Relaxed structures from a DFT study of the gas-phase oxidative addition CoCp(CO) + SiH2Cl2 → Co(SiH2Cl)CpCl(CO)

They can include metastable forms and fragments. Learned potentials proposed many of the starting structures.

A free molecule (6 C, 2 Cl, 1 Co, 7 H, 1 O and 1 Si atoms, singlet), relaxed in ωB97X-D3(BJ):
18
pbc="F F F"
Co -0.064 -0.56 -0.105
C -0.427 0.946 -1.468
H 0.168 1.073 -2.372
C -1.614 0.144 -1.359
H -2.06 -0.442 -2.162
C -2.029 0.175 -0.015
H -2.875 -0.364 0.412
C -1.092 0.987 0.725
H -1.123 1.194 1.794
C -0.138 1.512 -0.198
H 0.68 2.189 0.043
C -0.144 -1.799 1.153
O -0.206 -2.596 1.961
Cl 1.098 -1.826 -1.486
Si 2.069 -0.334 0.479
H 2.747 -1.573 0.903
H 2.842 0.427 -0.523
Cl 2.169 0.848 2.217

The reactants' complex (6 C, 2 Cl, 1 Co, 7 H, 1 O and 1 Si atoms, triplet), relaxed in ωB97X-V:
18
pbc="F F F"
Co -0.527 0.53 0.727
C -1.12 -1.557 0.518
H -2.123 -1.884 0.239
C -0.054 -1.244 -0.388
H -0.087 -1.358 -1.474
C 1.092 -0.9 0.395
H 2.077 -0.625 0.009
C 0.736 -0.994 1.767
H 1.395 -0.797 2.615
C -0.628 -1.411 1.841
H -1.199 -1.574 2.756
C -1.055 1.747 1.969
O -1.359 2.404 2.853
Cl 1.04 2.578 -4.351
Si 0.553 1.378 -2.777
H 1.649 0.419 -2.552
H -0.747 0.74 -3.049
Cl 0.358 2.549 -1.099
